Relaxed structures: Hf4Nb4ZnIn

In Hf4Nb4ZnIn, every Zn atom was replaced by Mg, Al, Ga or Sn. Each began in the structure of Hf4Nb4ZnIn, and the atoms and the lattice relaxed within its symmetry.

Hf4Nb4ZnIn (Cmmm), relaxed in r2SCAN (our DFT code):
{"group": "Cmmm", "cell": {"a": 4.8, "b": 17.006, "c": 4.799}, "sites": [["Hf", "4i", 0, 0.3951, 0], ["Hf", "4j", 0, 0.1046, 0.5], ["In", "2c", 0, 0.5, 0.5], ["Nb", "4i", 0, 0.2061, 0], ["Nb", "4j", 0, 0.2945, 0.5], ["Zn", "2a", 0, 0, 0]]}

Hf4Nb4ZnIn (Cmmm), relaxed in PBEsol (our DFT code):
{"group": "Cmmm", "cell": {"a": 4.756, "b": 16.853, "c": 4.754}, "sites": [["Hf", "4i", 0, 0.3951, 0], ["Hf", "4j", 0, 0.1046, 0.5], ["In", "2c", 0, 0.5, 0.5], ["Nb", "4i", 0, 0.2062, 0], ["Nb", "4j", 0, 0.2944, 0.5], ["Zn", "2a", 0, 0, 0]]}

Hf4Nb4ZnIn (Cmmm), relaxed in optB86b-vdW (VASP):
{"group": "Cmmm", "cell": {"a": 4.794, "b": 16.905, "c": 4.792}, "sites": [["Hf", "4i", 0, 0.3951, 0], ["Hf", "4j", 0, 0.1045, 0.5], ["In", "2c", 0, 0.5, 0.5], ["Nb", "4i", 0, 0.2056, 0], ["Nb", "4j", 0, 0.2949, 0.5], ["Zn", "2a", 0, 0, 0]]}

Hf4Nb4ZnIn (Cmmm), relaxed in r2SCAN+rVV10 (our DFT code):
{"group": "Cmmm", "cell": {"a": 4.785, "b": 16.926, "c": 4.784}, "sites": [["Hf", "4i", 0, 0.3955, 0], ["Hf", "4j", 0, 0.1042, 0.5], ["In", "2c", 0, 0.5, 0.5], ["Nb", "4i", 0, 0.2061, 0], ["Nb", "4j", 0, 0.2945, 0.5], ["Zn", "2a", 0, 0, 0]]}

Hf4Nb4ZnIn (Cmmm), relaxed in HSE12s (our DFT code):
{"group": "Cmmm", "cell": {"a": 4.801, "b": 17.182, "c": 4.8}, "sites": [["Hf", "4i", 0, 0.3933, 0], ["Hf", "4j", 0, 0.1064, 0.5], ["In", "2c", 0, 0.5, 0.5], ["Nb", "4i", 0, 0.207, 0], ["Nb", "4j", 0, 0.2937, 0.5], ["Zn", "2a", 0, 0, 0]]}

Hf4Nb4ZnIn (Cmmm), relaxed in LDA (SIESTA):
{"group": "Cmmm", "cell": {"a": 4.709, "b": 16.614, "c": 4.707}, "sites": [["Hf", "4i", 0, 0.3958, 0], ["Hf", "4j", 0, 0.1039, 0.5], ["In", "2c", 0, 0.5, 0.5], ["Nb", "4i", 0, 0.2056, 0], ["Nb", "4j", 0, 0.2947, 0.5], ["Zn", "2a", 0, 0, 0]]}

Hf4Nb4MgIn (Cmmm), relaxed in PBEsol (our DFT code):
{"group": "Cmmm", "cell": {"a": 4.731, "b": 17.675, "c": 4.73}, "sites": [["Hf", "4i", 0, 0.3886, 0], ["Hf", "4j", 0, 0.1112, 0.5], ["In", "2c", 0, 0.5, 0.5], ["Mg", "2a", 0, 0, 0], ["Nb", "4i", 0, 0.2072, 0], ["Nb", "4j", 0, 0.292, 0.5]]}

Hf4Nb4MgIn (Cmmm), relaxed in HSE06 (our DFT code):
{"group": "Cmmm", "cell": {"a": 4.792, "b": 17.803, "c": 4.791}, "sites": [["Hf", "4i", 0, 0.3873, 0], ["Hf", "4j", 0, 0.1125, 0.5], ["In", "2c", 0, 0.5, 0.5], ["Mg", "2a", 0, 0, 0], ["Nb", "4i", 0, 0.207, 0], ["Nb", "4j", 0, 0.2918, 0.5]]}

Hf4Nb4AlIn (Cmmm), relaxed in PBEsol (our DFT code):
{"group": "Cmmm", "cell": {"a": 4.786, "b": 16.762, "c": 4.786}, "sites": [["Al", "2a", 0, 0, 0], ["Hf", "4i", 0, 0.3947, 0], ["Hf", "4j", 0, 0.1051, 0.5], ["In", "2c", 0, 0.5, 0.5], ["Nb", "4i", 0, 0.2051, 0], ["Nb", "4j", 0, 0.2939, 0.5]]}

Hf4Nb4AlIn (Cmmm), relaxed in HSE06 (our DFT code):
{"group": "Cmmm", "cell": {"a": 4.829, "b": 16.955, "c": 4.829}, "sites": [["Al", "2a", 0, 0, 0], ["Hf", "4i", 0, 0.3937, 0], ["Hf", "4j", 0, 0.1062, 0.5], ["In", "2c", 0, 0.5, 0.5], ["Nb", "4i", 0, 0.2054, 0], ["Nb", "4j", 0, 0.2937, 0.5]]}

Hf4Nb4InGa (Cmmm), relaxed in PBEsol (our DFT code):
{"group": "Cmmm", "cell": {"a": 4.789, "b": 16.623, "c": 4.788}, "sites": [["Ga", "2a", 0, 0, 0], ["Hf", "4i", 0, 0.3961, 0], ["Hf", "4j", 0, 0.1038, 0.5], ["In", "2c", 0, 0.5, 0.5], ["Nb", "4i", 0, 0.2054, 0], ["Nb", "4j", 0, 0.2948, 0.5]]}

Hf4Nb4InGa (Cmmm), relaxed in HSE06 (our DFT code):
{"group": "Cmmm", "cell": {"a": 4.83, "b": 16.867, "c": 4.828}, "sites": [["Ga", "2a", 0, 0, 0], ["Hf", "4i", 0, 0.3946, 0], ["Hf", "4j", 0, 0.1051, 0.5], ["In", "2c", 0, 0.5, 0.5], ["Nb", "4i", 0, 0.2058, 0], ["Nb", "4j", 0, 0.2946, 0.5]]}

Hf4Nb4InSn (Cmmm), relaxed in PBEsol (our DFT code):
{"group": "Cmmm", "cell": {"a": 4.86, "b": 16.64, "c": 4.859}, "sites": [["Hf", "4i", 0, 0.3927, 0], ["Hf", "4j", 0, 0.1074, 0.5], ["In", "2c", 0, 0.5, 0.5], ["Nb", "4i", 0, 0.2051, 0], ["Nb", "4j", 0, 0.295, 0.5], ["Sn", "2a", 0, 0, 0]]}

Hf4Nb4InSn (Cmmm), relaxed in optB86b-vdW (VASP):
{"group": "Cmmm", "cell": {"a": 4.897, "b": 16.706, "c": 4.896}, "sites": [["Hf", "4i", 0, 0.3927, 0], ["Hf", "4j", 0, 0.1075, 0.5], ["In", "2c", 0, 0.5, 0.5], ["Nb", "4i", 0, 0.2046, 0], ["Nb", "4j", 0, 0.2954, 0.5], ["Sn", "2a", 0, 0, 0]]}

Hf4Nb4InSn (Cmmm), relaxed in r2SCAN+rVV10 (our DFT code):
{"group": "Cmmm", "cell": {"a": 4.897, "b": 16.658, "c": 4.897}, "sites": [["Hf", "4i", 0, 0.3932, 0], ["Hf", "4j", 0, 0.107, 0.5], ["In", "2c", 0, 0.5, 0.5], ["Nb", "4i", 0, 0.2047, 0], ["Nb", "4j", 0, 0.2953, 0.5], ["Sn", "2a", 0, 0, 0]]}

Hf4Nb4InSn (Cmmm), relaxed in HSE06 (our DFT code):
{"group": "Cmmm", "cell": {"a": 4.92, "b": 16.743, "c": 4.918}, "sites": [["Hf", "4i", 0, 0.3919, 0], ["Hf", "4j", 0, 0.1084, 0.5], ["In", "2c", 0, 0.5, 0.5], ["Nb", "4i", 0, 0.2054, 0], ["Nb", "4j", 0, 0.2945, 0.5], ["Sn", "2a", 0, 0, 0]]}

Hf4Nb4InSn (Cmmm), relaxed in HSE12s (our DFT code):
{"group": "Cmmm", "cell": {"a": 4.924, "b": 16.742, "c": 4.923}, "sites": [["Hf", "4i", 0, 0.392, 0], ["Hf", "4j", 0, 0.1083, 0.5], ["In", "2c", 0, 0.5, 0.5], ["Nb", "4i", 0, 0.2055, 0], ["Nb", "4j", 0, 0.2944, 0.5], ["Sn", "2a", 0, 0, 0]]}

Hf4Nb4InSn (Cmmm), relaxed in LDA (SIESTA):
{"group": "Cmmm", "cell": {"a": 4.814, "b": 16.493, "c": 4.813}, "sites": [["Hf", "4i", 0, 0.3926, 0], ["Hf", "4j", 0, 0.1075, 0.5], ["In", "2c", 0, 0.5, 0.5], ["Nb", "4i", 0, 0.2049, 0], ["Nb", "4j", 0, 0.2953, 0.5], ["Sn", "2a", 0, 0, 0]]}
